Relaxed surfaces of Ca3Te2Se (P-3m1)

Miller indices refer to the conventional cell with roughly a = 4.4 Å, c = 10.8 Å. A slab's termination, or an adsorbate's site, needn't be the most stable one. Unless it was free, the lattice is the bulk crystal's, which may come from another functional.

A (10-12) slab (15 Ca, 5 Se and 10 Te atoms), relaxed in r2SCAN+rVV10:
30
Lattice="4.3818 0 0 0 13.1652 0 0 0 27.5977" pbc="T T F"
Te 2.191 6.529 7.389
Te 2.191 11.068 7.491
Ca 0 8.806 7.619
Se 2.191 2.169 7.696
Ca 0 4.237 7.654
Ca 0 0.134 7.821
Ca 2.191 6.607 10.605
Se 0 0.004 10.747
Ca 2.191 2.082 10.662
Te 0 4.357 10.699
Te 0 8.858 10.709
Ca 2.191 11.111 10.727
Ca 0 13.056 13.738
Te 2.191 2.154 13.811
Ca 0 4.415 13.799
Te 2.191 6.675 13.787
Se 2.191 10.997 13.799
Ca 0 8.939 13.86
Te 0 4.473 16.898
Ca 2.191 6.747 16.936
Se 0 8.825 16.85
Ca 2.191 10.883 16.87
Te 0 13.137 16.889
Ca 2.191 2.222 16.992
Ca 0 8.695 19.777
Ca 0 4.593 19.943
Se 2.191 6.66 19.902
Ca 0 0.024 19.978
Te 2.191 10.926 20.107
Te 2.191 2.301 20.209

A (10-13) slab (30 Ca, 10 Se and 20 Te atoms), relaxed in r2SCAN+rVV10:
60
Lattice="8.7637 0 0 2.1909 15.6628 0 0 0 28.0515" pbc="T T F"
Se 8.764 4.03 7.532
Ca 1.927 5.959 7.972
Ca 6.837 5.958 7.973
Te 4.382 7.952 8.116
Te 8.762 8.281 8.157
Ca 2.245 10.276 8.849
Ca 6.519 10.281 8.846
Te 4.377 12.478 9.15
Te 8.769 12.449 9.168
Ca 2.177 14.568 9.948
Ca 6.587 14.539 9.958
Se 2.219 0.852 10.239
Se 6.546 0.862 10.243
Ca 8.766 2.931 10.193
Ca 4.378 2.78 10.698
Te 2.237 5.137 10.902
Te 6.527 5.136 10.902
Ca 4.381 7.379 11.348
Ca 8.764 7.416 11.28
Te 2.2 9.6 11.844
Te 6.563 9.599 11.84
Ca 4.386 11.832 12.333
Ca 8.76 11.822 12.326
Se 2.191 13.818 12.79
Se 6.573 13.827 12.804
Ca 2.164 0.224 13.111
Ca 6.6 0.225 13.115
Te 8.764 2.449 13.548
Te 4.382 2.405 13.713
Ca 2.191 4.63 14.026
Ca 6.573 4.63 14.026
Te 8.764 6.855 14.338
Te 4.382 6.811 14.504
Ca 2.218 9.036 14.941
Ca 6.546 9.036 14.936
Se 8.764 11.096 15.247
Se 4.382 11.105 15.262
Ca 2.187 13.091 15.719
Ca 6.576 13.101 15.726
Te 4.372 15.323 16.207
Te 8.773 15.324 16.211
Ca 8.764 1.881 16.704
Ca 4.382 1.844 16.771
Te 2.145 4.123 17.15
Te 6.619 4.124 17.149
Ca 8.767 6.48 17.353
Se 2.163 8.409 17.813
Se 6.6 8.398 17.808
Ca 4.379 6.33 17.858
Ca 4.396 10.355 18.104
Ca 8.75 10.384 18.093
Te 2.196 12.445 18.901
Te 6.567 12.474 18.884
Ca 4.328 14.647 19.202
Ca 8.818 14.642 19.206
Te 4.383 0.98 19.895
Te 8.763 1.308 19.935
Ca 2.455 3.301 20.08
Ca 6.309 3.302 20.078
Se 4.381 5.23 20.519

A (10-11) slab (24 Ca, 8 Se and 16 Te atoms), relaxed in r2SCAN+rVV10:
48
Lattice="8.7637 0 0 2.1909 11.4071 0 0 0 29.3346" pbc="T T F"
Ca 2.192 10.767 7.645
Te 4.428 8.959 7.916
Te 8.715 8.963 7.916
Ca 6.579 6.949 8.833
Ca 2.183 6.963 8.834
Se 4.382 5.031 9.462
Se 8.762 4.986 9.455
Ca 2.234 3.178 10.139
Ca 6.529 3.18 10.14
Te 8.764 0.929 10.254
Te 4.382 0.964 10.365
Ca 4.448 10.121 10.896
Ca 8.698 10.123 10.9
Te 2.19 8.009 11.711
Te 6.574 7.965 11.717
Ca 4.367 5.81 12.333
Ca 8.777 5.801 12.321
Se 2.179 3.816 12.967
Se 6.584 3.82 12.965
Ca 4.383 1.807 13.439
Ca 8.763 1.818 13.478
Te 4.373 11.043 13.976
Te 8.772 11.043 13.978
Ca 2.189 8.879 14.664
Ca 6.575 8.886 14.671
Te 4.391 6.721 15.359
Te 8.755 6.721 15.357
Ca 6.574 4.54 15.857
Ca 2.19 4.55 15.895
Se 4.394 2.542 16.368
Se 8.752 2.537 16.369
Ca 2.206 0.548 17.002
Ca 6.559 0.556 17.013
Te 2.19 9.8 17.618
Te 6.574 9.756 17.624
Ca 4.316 7.644 18.439
Ca 8.83 7.641 18.435
Te 2.191 5.394 18.97
Te 6.573 5.429 19.081
Ca 4.339 3.179 19.196
Ca 8.807 3.178 19.194
Se 2.191 1.327 19.872
Se 6.574 1.372 19.879
Ca 2.185 10.816 20.501
Ca 6.58 10.802 20.5
Te 4.336 8.806 21.419
Te 8.812 8.801 21.419
Ca 6.571 6.998 21.69
